Relaxed structures from a DFT study of an adlayer of C6H6 on Mo(321)

They can include metastable forms and reference structures, such as a clean host or a free molecule. Learned potentials proposed many of the starting structures, and made any amorphous part.

A slab (C6H6Mo99), relaxed in rev-vdW-DF2 with the first 45 atoms held:
111
Lattice="13.6343 0 0 -5.9991 12.2436 0 0 0 27.5" pbc="T T F"
Mo 0 0 6
Mo 2.363 1.36 6
Mo 4.727 2.721 6
Mo 7.09 4.081 6
Mo 9.453 5.442 6
Mo -1.818 6.802 6
Mo 0.545 8.162 6
Mo 2.909 9.523 6
Mo 5.272 10.883 6
Mo 9.271 0.291 6.841
Mo 11.635 1.652 6.841
Mo 0.364 3.012 6.841
Mo 2.727 4.373 6.841
Mo 5.09 5.733 6.841
Mo 7.453 7.093 6.841
Mo -3.818 8.454 6.841
Mo -1.454 9.814 6.841
Mo 0.909 11.175 6.841
Mo 4.908 0.583 7.683
Mo 7.272 1.943 7.683
Mo 9.635 3.304 7.683
Mo -1.636 4.664 7.683
Mo 0.727 6.025 7.683
Mo 3.09 7.385 7.683
Mo 5.454 8.745 7.683
Mo 7.817 10.106 7.683
Mo -3.454 11.466 7.683
Mo 0.545 0.875 8.525
Mo 2.909 2.235 8.525
Mo 5.272 3.595 8.525
Mo 7.635 4.956 8.525
Mo 9.998 6.316 8.525
Mo -1.272 7.677 8.525
Mo 1.091 9.037 8.525
Mo 3.454 10.397 8.525
Mo 5.817 11.758 8.525
Mo 9.817 1.166 9.366
Mo 12.18 2.526 9.366
Mo 0.909 3.887 9.366
Mo 3.272 5.247 9.366
Mo 5.636 6.608 9.366
Mo 7.999 7.968 9.366
Mo -3.272 9.328 9.366
Mo -0.909 10.689 9.366
Mo 1.454 12.049 9.366
Mo 3.101 0.113 10.218
Mo 5.464 1.473 10.22
Mo 7.827 2.834 10.224
Mo 10.186 4.202 10.216
Mo -1.088 5.558 10.218
Mo 1.278 6.919 10.216
Mo 3.648 8.271 10.213
Mo 6.012 9.639 10.205
Mo -5.26 10.996 10.217
Mo 5.843 4.488 11.043
Mo 8.2 5.852 11.045
Mo 12.4 0.423 11.072
Mo 1.125 1.782 11.072
Mo 3.487 3.139 11.075
Mo -3.082 7.219 11.092
Mo -0.7 8.579 11.069
Mo 1.665 9.938 11.069
Mo 4.039 11.301 11.069
Mo 8.028 0.7 11.905
Mo 10.393 2.075 11.906
Mo -0.883 3.434 11.909
Mo 1.469 4.796 11.907
Mo 3.823 6.13 11.884
Mo 6.2 7.485 11.871
Mo 8.559 8.869 11.935
Mo -2.699 10.238 11.912
Mo -0.335 11.596 11.908
Mo 8.377 3.698 12.745
Mo 3.653 0.985 12.78
Mo 6.016 2.366 12.764
Mo 10.711 5.079 12.782
Mo -0.538 6.427 12.776
Mo 1.85 7.777 12.774
Mo 4.201 9.131 12.756
Mo 6.559 10.528 12.776
Mo -4.699 11.864 12.796
Mo 12.886 1.242 13.482
Mo 1.604 2.6 13.482
Mo 3.958 3.982 13.46
Mo 6.361 5.421 13.536
Mo -2.539 8.066 13.484
Mo -0.2 9.397 13.488
Mo 2.155 10.746 13.481
Mo 4.521 12.117 13.492
Mo 8.706 6.648 13.638
Mo 6.195 0.169 14.221
Mo 8.562 1.508 14.209
Mo 10.916 2.881 14.22
Mo -0.372 4.238 14.224
Mo 2.014 5.617 14.237
Mo -2.152 11.061 14.237
Mo 4.37 6.918 14.306
Mo 6.66 8.489 14.252
Mo -4.499 9.685 14.258
C 7.548 5.674 15.651
C 6.104 5.974 15.845
H 7.843 4.645 15.868
C 8.566 6.684 15.873
C 8.138 8.062 16.121
C 5.749 7.369 16.21
H 9.54 6.364 16.256
H 5.555 5.178 16.359
C 6.779 8.342 16.47
H 8.912 8.76 16.502
H 4.792 7.538 16.732
H 6.519 9.295 16.938

A slab (C6H6Mo99), relaxed in rev-vdW-DF2 with the first 45 atoms held:
111
Lattice="13.6343 0 0 -5.9991 12.2436 0 0 0 27.5" pbc="T T F"
Mo 0 0 6
Mo 2.363 1.36 6
Mo 4.727 2.721 6
Mo 7.09 4.081 6
Mo 9.453 5.442 6
Mo -1.818 6.802 6
Mo 0.545 8.162 6
Mo 2.909 9.523 6
Mo 5.272 10.883 6
Mo 9.271 0.291 6.841
Mo 11.635 1.652 6.841
Mo 0.364 3.012 6.841
Mo 2.727 4.373 6.841
Mo 5.09 5.733 6.841
Mo 7.453 7.093 6.841
Mo -3.818 8.454 6.841
Mo -1.454 9.814 6.841
Mo 0.909 11.175 6.841
Mo 4.908 0.583 7.683
Mo 7.272 1.943 7.683
Mo 9.635 3.304 7.683
Mo -1.636 4.664 7.683
Mo 0.727 6.025 7.683
Mo 3.09 7.385 7.683
Mo 5.454 8.745 7.683
Mo 7.817 10.106 7.683
Mo -3.454 11.466 7.683
Mo 0.545 0.875 8.525
Mo 2.909 2.235 8.525
Mo 5.272 3.595 8.525
Mo 7.635 4.956 8.525
Mo 9.998 6.316 8.525
Mo -1.272 7.677 8.525
Mo 1.091 9.037 8.525
Mo 3.454 10.397 8.525
Mo 5.817 11.758 8.525
Mo 9.817 1.166 9.366
Mo 12.18 2.526 9.366
Mo 0.909 3.887 9.366
Mo 3.272 5.247 9.366
Mo 5.636 6.608 9.366
Mo 7.999 7.968 9.366
Mo -3.272 9.328 9.366
Mo -0.909 10.689 9.366
Mo 1.454 12.049 9.366
Mo 3.105 0.109 10.215
Mo 5.463 1.473 10.217
Mo 7.827 2.836 10.217
Mo 10.193 4.197 10.223
Mo -1.08 5.561 10.225
Mo 1.28 6.92 10.216
Mo 3.639 8.278 10.214
Mo 6.006 9.636 10.212
Mo -5.264 10.996 10.211
Mo 12.392 0.414 11.068
Mo 1.127 1.775 11.075
Mo 3.491 3.139 11.071
Mo 5.848 4.501 11.072
Mo 8.214 5.859 11.078
Mo -3.059 7.22 11.065
Mo -0.714 8.584 11.087
Mo 1.652 9.943 11.073
Mo 4.026 11.3 11.065
Mo 8.028 0.71 11.904
Mo 10.392 2.069 11.907
Mo -0.88 3.421 11.903
Mo 1.485 4.788 11.904
Mo 3.841 6.153 11.905
Mo 6.19 7.514 11.901
Mo 8.565 8.85 11.891
Mo -2.725 10.231 11.878
Mo -0.353 11.603 11.924
Mo -0.535 6.409 12.744
Mo 3.644 0.986 12.796
Mo 6.024 2.341 12.784
Mo 8.381 3.703 12.778
Mo 10.736 5.069 12.767
Mo 1.819 7.786 12.771
Mo 4.187 9.148 12.771
Mo 6.563 10.5 12.763
Mo -4.706 11.873 12.76
Mo 8.674 6.687 13.449
Mo 12.878 1.216 13.493
Mo 1.608 2.596 13.492
Mo 3.975 3.956 13.482
Mo 6.324 5.32 13.478
Mo -0.175 9.435 13.54
Mo 2.167 10.781 13.48
Mo 4.526 12.112 13.483
Mo -2.554 8.074 13.601
Mo 6.219 0.209 14.232
Mo 8.567 1.527 14.231
Mo 10.932 2.885 14.22
Mo -0.347 4.226 14.212
Mo 2.009 5.593 14.221
Mo 4.352 6.964 14.225
Mo 6.705 8.338 14.231
Mo -4.624 9.702 14.267
Mo -2.207 11.089 14.29
C -0.928 8.428 15.623
H -0.021 7.818 15.683
C -2.18 7.728 15.803
H -2.173 6.662 16.032
C -3.368 8.492 16.006
C -0.83 9.829 16.007
C -3.303 9.944 16.234
H 0.144 10.199 16.338
H 9.39 7.948 16.37
C -1.996 10.555 16.42
H -4.128 10.404 16.793
H -1.894 11.427 17.07

A slab (C6H6Mo99), relaxed in rev-vdW-DF2 with the first 45 atoms held:
111
Lattice="13.6343 0 0 -5.9991 12.2436 0 0 0 27.5" pbc="T T F"
Mo 0 0 6
Mo 2.363 1.36 6
Mo 4.727 2.721 6
Mo 7.09 4.081 6
Mo 9.453 5.442 6
Mo -1.818 6.802 6
Mo 0.545 8.162 6
Mo 2.909 9.523 6
Mo 5.272 10.883 6
Mo 9.271 0.291 6.841
Mo 11.635 1.652 6.841
Mo 0.364 3.012 6.841
Mo 2.727 4.373 6.841
Mo 5.09 5.733 6.841
Mo 7.453 7.093 6.841
Mo -3.818 8.454 6.841
Mo -1.454 9.814 6.841
Mo 0.909 11.175 6.841
Mo 4.908 0.583 7.683
Mo 7.272 1.943 7.683
Mo 9.635 3.304 7.683
Mo -1.636 4.664 7.683
Mo 0.727 6.025 7.683
Mo 3.09 7.385 7.683
Mo 5.454 8.745 7.683
Mo 7.817 10.106 7.683
Mo -3.454 11.466 7.683
Mo 0.545 0.875 8.525
Mo 2.909 2.235 8.525
Mo 5.272 3.595 8.525
Mo 7.635 4.956 8.525
Mo 9.998 6.316 8.525
Mo -1.272 7.677 8.525
Mo 1.091 9.037 8.525
Mo 3.454 10.397 8.525
Mo 5.817 11.758 8.525
Mo 9.817 1.166 9.366
Mo 12.18 2.526 9.366
Mo 0.909 3.887 9.366
Mo 3.272 5.247 9.366
Mo 5.636 6.608 9.366
Mo 7.999 7.968 9.366
Mo -3.272 9.328 9.366
Mo -0.909 10.689 9.366
Mo 1.454 12.049 9.366
Mo 3.105 0.115 10.212
Mo 5.472 1.48 10.225
Mo 7.831 2.84 10.226
Mo -1.091 5.548 10.23
Mo 1.278 6.912 10.211
Mo 3.643 8.269 10.206
Mo 6.007 9.637 10.204
Mo -5.265 11.002 10.207
Mo 10.185 4.196 10.252
Mo 8.209 5.846 11.033
Mo 12.398 0.417 11.065
Mo 1.129 1.779 11.068
Mo 3.494 3.14 11.074
Mo 5.865 4.497 11.084
Mo -3.061 7.226 11.078
Mo -0.698 8.579 11.072
Mo 1.665 9.938 11.065
Mo 4.025 11.289 11.058
Mo 10.373 2.041 11.849
Mo 8.013 0.708 11.903
Mo -0.877 3.419 11.923
Mo 1.49 4.778 11.914
Mo 3.836 6.151 11.899
Mo 6.204 7.508 11.904
Mo 8.571 8.886 11.896
Mo -2.699 10.238 11.91
Mo -0.337 11.588 11.912
Mo 3.648 0.978 12.773
Mo 6.019 2.341 12.78
Mo 10.78 5.106 12.833
Mo -0.491 6.434 12.773
Mo 1.837 7.783 12.767
Mo 4.196 9.146 12.752
Mo 6.55 10.504 12.762
Mo -4.709 11.868 12.764
Mo 8.392 3.714 12.865
Mo 12.917 1.239 13.482
Mo 1.632 2.612 13.491
Mo 3.988 3.957 13.494
Mo 6.291 5.35 13.51
Mo 8.715 6.737 13.489
Mo -2.518 8.05 13.518
Mo -0.2 9.399 13.49
Mo 2.156 10.742 13.484
Mo 4.512 12.122 13.463
Mo 6.202 0.16 14.239
Mo 10.954 2.813 14.209
Mo 4.345 6.967 14.23
Mo 6.694 8.358 14.227
Mo -4.579 9.723 14.21
Mo -2.188 11.045 14.229
Mo 8.516 1.418 14.264
Mo -0.324 4.272 14.262
Mo 2.011 5.586 14.25
C 8.115 4.909 15.067
C 10.271 6.138 15.101
C 8.846 3.612 15.356
C 11.013 4.837 15.382
H 7.073 4.865 15.498
C 8.84 6.134 15.502
H -2.781 7.004 15.521
H 8.18 2.913 15.923
C 10.19 3.754 15.945
H -1.674 5.045 15.949
H 8.505 6.684 16.388
H 10.445 3.282 16.898

A slab (C6H6Mo99), relaxed in rev-vdW-DF2 with the first 45 atoms held:
111
Lattice="13.6343 0 0 -5.9991 12.2436 0 0 0 27.5" pbc="T T F"
Mo 0 0 6
Mo 2.363 1.36 6
Mo 4.727 2.721 6
Mo 7.09 4.081 6
Mo 9.453 5.442 6
Mo -1.818 6.802 6
Mo 0.545 8.162 6
Mo 2.909 9.523 6
Mo 5.272 10.883 6
Mo 9.271 0.291 6.841
Mo 11.635 1.652 6.841
Mo 0.364 3.012 6.841
Mo 2.727 4.373 6.841
Mo 5.09 5.733 6.841
Mo 7.453 7.093 6.841
Mo -3.818 8.454 6.841
Mo -1.454 9.814 6.841
Mo 0.909 11.175 6.841
Mo 4.908 0.583 7.683
Mo 7.272 1.943 7.683
Mo 9.635 3.304 7.683
Mo -1.636 4.664 7.683
Mo 0.727 6.025 7.683
Mo 3.09 7.385 7.683
Mo 5.454 8.745 7.683
Mo 7.817 10.106 7.683
Mo -3.454 11.466 7.683
Mo 0.545 0.875 8.525
Mo 2.909 2.235 8.525
Mo 5.272 3.595 8.525
Mo 7.635 4.956 8.525
Mo 9.998 6.316 8.525
Mo -1.272 7.677 8.525
Mo 1.091 9.037 8.525
Mo 3.454 10.397 8.525
Mo 5.817 11.758 8.525
Mo 9.817 1.166 9.366
Mo 12.18 2.526 9.366
Mo 0.909 3.887 9.366
Mo 3.272 5.247 9.366
Mo 5.636 6.608 9.366
Mo 7.999 7.968 9.366
Mo -3.272 9.328 9.366
Mo -0.909 10.689 9.366
Mo 1.454 12.049 9.366
Mo 3.102 0.117 10.216
Mo 5.464 1.474 10.219
Mo 7.829 2.834 10.221
Mo 10.187 4.202 10.225
Mo -1.084 5.561 10.22
Mo 1.279 6.918 10.217
Mo 3.646 8.277 10.214
Mo 6.008 9.636 10.213
Mo -5.259 10.997 10.213
Mo 12.397 0.421 11.07
Mo 1.126 1.779 11.073
Mo 3.486 3.14 11.076
Mo 5.846 4.497 11.079
Mo 8.204 5.854 11.056
Mo -3.078 7.223 11.088
Mo -0.701 8.585 11.065
Mo 1.673 9.938 11.071
Mo 4.034 11.296 11.067
Mo 8.028 0.705 11.909
Mo 10.39 2.064 11.903
Mo -0.883 3.434 11.906
Mo 1.476 4.794 11.91
Mo 3.83 6.148 11.904
Mo 6.201 7.486 11.87
Mo 8.54 8.865 11.87
Mo -2.719 10.235 11.925
Mo -0.339 11.588 11.91
Mo 3.651 0.978 12.782
Mo 6.012 2.338 12.779
Mo 8.374 3.709 12.762
Mo 10.727 5.061 12.757
Mo -0.548 6.435 12.779
Mo 1.825 7.791 12.769
Mo 4.245 9.136 12.776
Mo 6.575 10.538 12.77
Mo -4.727 11.878 12.789
Mo 12.879 1.253 13.494
Mo 1.609 2.598 13.484
Mo 3.961 3.95 13.48
Mo 6.324 5.342 13.464
Mo -2.513 8.077 13.496
Mo -0.203 9.416 13.486
Mo 2.168 10.751 13.482
Mo 4.522 12.109 13.488
Mo 8.69 6.724 13.583
Mo 6.197 0.159 14.228
Mo 8.566 1.518 14.218
Mo 10.918 2.87 14.215
Mo -0.364 4.248 14.224
Mo 1.987 5.601 14.23
Mo 4.325 6.957 14.223
Mo -2.175 11.07 14.234
Mo -4.603 9.664 14.29
Mo 6.698 8.304 14.353
C -3.663 7.689 15.73
C 9.198 6.455 15.767
H -2.563 7.562 15.811
H 9.719 5.499 15.853
C 7.799 6.526 16.026
H 7.258 5.591 16.205
C -4.217 8.904 16.313
C 7.167 7.761 16.424
C 7.977 8.979 16.431
H -3.577 9.57 16.898
H 7.554 9.848 16.941
H 6.254 7.724 17.024

A slab (C6H6Mo99), relaxed in rev-vdW-DF2 with the first 45 atoms held:
111
Lattice="13.6343 0 0 -5.9991 12.2436 0 0 0 27.5" pbc="T T F"
Mo 0 0 6
Mo 2.363 1.36 6
Mo 4.727 2.721 6
Mo 7.09 4.081 6
Mo 9.453 5.442 6
Mo -1.818 6.802 6
Mo 0.545 8.162 6
Mo 2.909 9.523 6
Mo 5.272 10.883 6
Mo 9.271 0.291 6.841
Mo 11.635 1.652 6.841
Mo 0.364 3.012 6.841
Mo 2.727 4.373 6.841
Mo 5.09 5.733 6.841
Mo 7.453 7.093 6.841
Mo -3.818 8.454 6.841
Mo -1.454 9.814 6.841
Mo 0.909 11.175 6.841
Mo 4.908 0.583 7.683
Mo 7.272 1.943 7.683
Mo 9.635 3.304 7.683
Mo -1.636 4.664 7.683
Mo 0.727 6.025 7.683
Mo 3.09 7.385 7.683
Mo 5.454 8.745 7.683
Mo 7.817 10.106 7.683
Mo -3.454 11.466 7.683
Mo 0.545 0.875 8.525
Mo 2.909 2.235 8.525
Mo 5.272 3.595 8.525
Mo 7.635 4.956 8.525
Mo 9.998 6.316 8.525
Mo -1.272 7.677 8.525
Mo 1.091 9.037 8.525
Mo 3.454 10.397 8.525
Mo 5.817 11.758 8.525
Mo 9.817 1.166 9.366
Mo 12.18 2.526 9.366
Mo 0.909 3.887 9.366
Mo 3.272 5.247 9.366
Mo 5.636 6.608 9.366
Mo 7.999 7.968 9.366
Mo -3.272 9.328 9.366
Mo -0.909 10.689 9.366
Mo 1.454 12.049 9.366
Mo 3.1 0.114 10.214
Mo 5.462 1.474 10.213
Mo 7.83 2.835 10.213
Mo 10.191 4.198 10.216
Mo -1.081 5.555 10.219
Mo 1.284 6.915 10.221
Mo 3.642 8.283 10.225
Mo 6.006 9.643 10.22
Mo -5.265 10.999 10.217
Mo 12.388 0.423 11.065
Mo 1.127 1.776 11.07
Mo 3.489 3.133 11.067
Mo 5.853 4.503 11.07
Mo 8.216 5.86 11.073
Mo -3.059 7.221 11.076
Mo -0.698 8.578 11.079
Mo 1.659 9.935 11.056
Mo 4.012 11.305 11.088
Mo 7.994 0.703 11.871
Mo 10.369 2.073 11.925
Mo -0.885 3.426 11.91
Mo 1.483 4.786 11.909
Mo 3.845 6.145 11.903
Mo 6.206 7.516 11.907
Mo 8.565 8.875 11.91
Mo -2.715 10.229 11.904
Mo -0.344 11.567 11.87
Mo 3.699 0.974 12.776
Mo 6.029 2.376 12.77
Mo 8.361 3.716 12.789
Mo 10.741 5.059 12.782
Mo -0.533 6.419 12.779
Mo 1.83 7.79 12.761
Mo 4.182 9.142 12.757
Mo 6.541 10.516 12.779
Mo -4.72 11.872 12.769
Mo 12.886 1.253 13.486
Mo 1.622 2.588 13.482
Mo 3.977 3.947 13.488
Mo 6.334 5.334 13.494
Mo 8.699 6.679 13.485
Mo -2.583 8.031 13.48
Mo -0.221 9.423 13.463
Mo 4.577 12.158 13.496
Mo 2.145 10.804 13.582
Mo 10.913 2.907 14.234
Mo -0.347 4.24 14.228
Mo 2.021 5.6 14.218
Mo 4.373 6.951 14.215
Mo 6.726 8.329 14.224
Mo -4.558 9.682 14.23
Mo -2.219 11.038 14.223
Mo 8.485 1.501 14.29
Mo 6.151 0.141 14.353
C 3.425 11.769 15.729
C 2.653 10.535 15.766
H 4.526 11.643 15.81
H 3.173 9.579 15.851
C 1.253 10.606 16.023
H 0.713 9.669 16.201
C 8.87 0.74 16.314
C 7.429 0.815 16.43
C 0.621 11.84 16.423
H 9.509 1.406 16.899
H 7.004 1.682 16.94
H -0.292 11.803 17.024

A slab (C12H12Mo99), relaxed in rev-vdW-DF2 with the first 45 atoms held:
123
Lattice="13.6343 0 0 -5.9991 12.2436 0 0 0 27.5" pbc="T T F"
Mo 0 0 6
Mo 2.363 1.36 6
Mo 4.727 2.721 6
Mo 7.09 4.081 6
Mo 9.453 5.442 6
Mo -1.818 6.802 6
Mo 0.545 8.162 6
Mo 2.909 9.523 6
Mo 5.272 10.883 6
Mo 9.271 0.291 6.841
Mo 11.635 1.652 6.841
Mo 0.364 3.012 6.841
Mo 2.727 4.373 6.841
Mo 5.09 5.733 6.841
Mo 7.453 7.093 6.841
Mo -3.818 8.454 6.841
Mo -1.454 9.814 6.841
Mo 0.909 11.175 6.841
Mo 4.908 0.583 7.683
Mo 7.272 1.943 7.683
Mo 9.635 3.304 7.683
Mo -1.636 4.664 7.683
Mo 0.727 6.025 7.683
Mo 3.09 7.385 7.683
Mo 5.454 8.745 7.683
Mo 7.817 10.106 7.683
Mo -3.454 11.466 7.683
Mo 0.545 0.875 8.525
Mo 2.909 2.235 8.525
Mo 5.272 3.595 8.525
Mo 7.635 4.956 8.525
Mo 9.998 6.316 8.525
Mo -1.272 7.677 8.525
Mo 1.091 9.037 8.525
Mo 3.454 10.397 8.525
Mo 5.817 11.758 8.525
Mo 9.817 1.166 9.366
Mo 12.18 2.526 9.366
Mo 0.909 3.887 9.366
Mo 3.272 5.247 9.366
Mo 5.636 6.608 9.366
Mo 7.999 7.968 9.366
Mo -3.272 9.328 9.366
Mo -0.909 10.689 9.366
Mo 1.454 12.049 9.366
Mo 3.093 0.116 10.215
Mo 5.463 1.469 10.217
Mo 7.827 2.835 10.211
Mo 10.184 4.201 10.215
Mo -1.09 5.557 10.218
Mo 1.276 6.917 10.218
Mo 3.645 8.273 10.22
Mo 6.006 9.643 10.204
Mo -5.271 10.998 10.217
Mo 5.85 4.488 11.039
Mo 8.206 5.856 11.043
Mo 1.656 9.927 11.035
Mo 4.025 11.295 11.041
Mo 12.378 0.424 11.088
Mo 1.118 1.781 11.067
Mo 3.483 3.135 11.07
Mo -3.08 7.221 11.092
Mo -0.7 8.579 11.071
Mo 8.018 0.677 11.861
Mo 10.383 2.071 11.931
Mo -0.883 3.441 11.912
Mo 1.471 4.8 11.903
Mo 3.826 6.122 11.876
Mo 6.204 7.485 11.868
Mo 8.558 8.872 11.935
Mo -2.711 10.242 11.905
Mo -0.358 11.574 11.88
Mo 6.022 2.35 12.749
Mo 8.385 3.711 12.741
Mo 4.201 9.126 12.717
Mo 3.674 0.976 12.778
Mo 10.727 5.074 12.806
Mo -0.535 6.427 12.778
Mo 1.854 7.796 12.763
Mo 6.535 10.542 12.781
Mo -4.701 11.866 12.796
Mo 12.919 1.264 13.481
Mo 1.611 2.596 13.487
Mo 3.959 3.966 13.453
Mo 6.37 5.419 13.545
Mo -2.546 8.069 13.481
Mo -0.22 9.42 13.462
Mo 2.183 10.848 13.523
Mo 8.708 6.651 13.632
Mo 4.525 12.091 13.649
Mo 8.489 1.658 14.237
Mo -0.343 4.252 14.234
Mo 2.03 5.625 14.232
Mo 6.658 8.501 14.245
Mo 6.196 0.118 14.297
Mo 10.963 2.877 14.256
Mo 4.383 6.893 14.289
Mo -4.503 9.685 14.253
Mo -2.143 11.07 14.254
C 3.361 11.066 15.641
C 7.544 5.721 15.657
C 6.095 6.009 15.849
H 3.643 10.028 15.836
C 1.924 11.382 15.842
H 7.848 4.696 15.883
C 8.553 6.741 15.874
C 4.395 12.06 15.872
C 9.983 1.202 16.103
C 8.114 8.119 16.116
C 7.583 0.536 16.202
C 5.731 7.404 16.208
H 9.529 6.431 16.26
H 1.363 10.591 16.349
H 5.367 11.732 16.251
H 5.558 5.214 16.377
C 8.624 1.501 16.451
H 10.765 1.894 16.478
C 6.75 8.387 16.469
H 8.881 8.822 16.502
H 6.633 0.714 16.734
H 4.769 7.563 16.724
H 8.383 2.447 16.943
H 6.484 9.334 16.944

A slab (C12H12Mo99), relaxed in rev-vdW-DF2 with the first 45 atoms held:
123
Lattice="13.6343 0 0 -5.9991 12.2436 0 0 0 27.5" pbc="T T F"
Mo 0 0 6
Mo 2.363 1.36 6
Mo 4.727 2.721 6
Mo 7.09 4.081 6
Mo 9.453 5.442 6
Mo -1.818 6.802 6
Mo 0.545 8.162 6
Mo 2.909 9.523 6
Mo 5.272 10.883 6
Mo 9.271 0.291 6.841
Mo 11.635 1.652 6.841
Mo 0.364 3.012 6.841
Mo 2.727 4.373 6.841
Mo 5.09 5.733 6.841
Mo 7.453 7.093 6.841
Mo -3.818 8.454 6.841
Mo -1.454 9.814 6.841
Mo 0.909 11.175 6.841
Mo 4.908 0.583 7.683
Mo 7.272 1.943 7.683
Mo 9.635 3.304 7.683
Mo -1.636 4.664 7.683
Mo 0.727 6.025 7.683
Mo 3.09 7.385 7.683
Mo 5.454 8.745 7.683
Mo 7.817 10.106 7.683
Mo -3.454 11.466 7.683
Mo 0.545 0.875 8.525
Mo 2.909 2.235 8.525
Mo 5.272 3.595 8.525
Mo 7.635 4.956 8.525
Mo 9.998 6.316 8.525
Mo -1.272 7.677 8.525
Mo 1.091 9.037 8.525
Mo 3.454 10.397 8.525
Mo 5.817 11.758 8.525
Mo 9.817 1.166 9.366
Mo 12.18 2.526 9.366
Mo 0.909 3.887 9.366
Mo 3.272 5.247 9.366
Mo 5.636 6.608 9.366
Mo 7.999 7.968 9.366
Mo -3.272 9.328 9.366
Mo -0.909 10.689 9.366
Mo 1.454 12.049 9.366
Mo 3.092 0.115 10.223
Mo 5.458 1.476 10.212
Mo 7.82 2.838 10.206
Mo 10.185 4.198 10.217
Mo -1.082 5.548 10.213
Mo 1.282 6.916 10.207
Mo 3.643 8.273 10.224
Mo 6 9.642 10.217
Mo -5.271 10.997 10.22
Mo 1.111 1.766 11.041
Mo 3.471 3.13 11.039
Mo 1.665 9.934 11.04
Mo 4.019 11.296 11.045
Mo 12.371 0.415 11.093
Mo 5.834 4.496 11.085
Mo 8.213 5.863 11.066
Mo -3.06 7.22 11.069
Mo -0.688 8.577 11.07
Mo 8.017 0.687 11.868
Mo 10.367 2.069 11.93
Mo -0.902 3.413 11.883
Mo 1.476 4.767 11.875
Mo 3.834 6.142 11.929
Mo 6.214 7.52 11.906
Mo 8.573 8.879 11.906
Mo -2.708 10.229 11.899
Mo -0.353 11.576 11.878
Mo 3.673 0.967 12.741
Mo 5.99 2.343 12.764
Mo 8.376 3.724 12.775
Mo 10.778 5.047 12.796
Mo -0.518 6.409 12.763
Mo 1.84 7.829 12.768
Mo 4.211 9.134 12.762
Mo 6.539 10.52 12.783
Mo -4.712 11.89 12.767
Mo 12.897 1.288 13.456
Mo 1.641 2.696 13.536
Mo 6.374 5.343 13.487
Mo 8.712 6.676 13.484
Mo -2.581 8.023 13.481
Mo -0.228 9.415 13.466
Mo 2.178 10.865 13.528
Mo 3.987 3.918 13.628
Mo 4.518 12.091 13.637
Mo 8.465 1.674 14.249
Mo 4.426 6.952 14.246
Mo 6.756 8.336 14.231
Mo -4.54 9.682 14.218
Mo -2.154 11.038 14.218
Mo 6.196 0.111 14.304
Mo 10.963 2.879 14.265
Mo -0.321 4.215 14.326
Mo 1.947 5.782 14.251
C 2.842 2.953 15.639
C 3.358 11.084 15.646
C 1.402 3.267 15.85
H 3.646 10.049 15.849
C 1.918 11.396 15.844
H 3.13 1.921 15.854
C 3.87 3.956 15.858
C 4.386 12.083 15.868
C 9.969 1.223 16.102
C 3.452 5.338 16.104
C 7.573 0.548 16.213
H 4.843 3.63 16.237
C 1.059 4.661 16.22
H 5.36 11.755 16.24
H 0.849 2.472 16.363
H 1.362 10.602 16.353
C 8.613 1.516 16.461
H 10.752 1.918 16.473
C 2.099 5.63 16.466
H 4.235 6.033 16.475
H 6.625 0.718 16.75
H 0.11 4.834 16.756
H 8.37 2.47 16.934
H 1.851 6.582 16.94
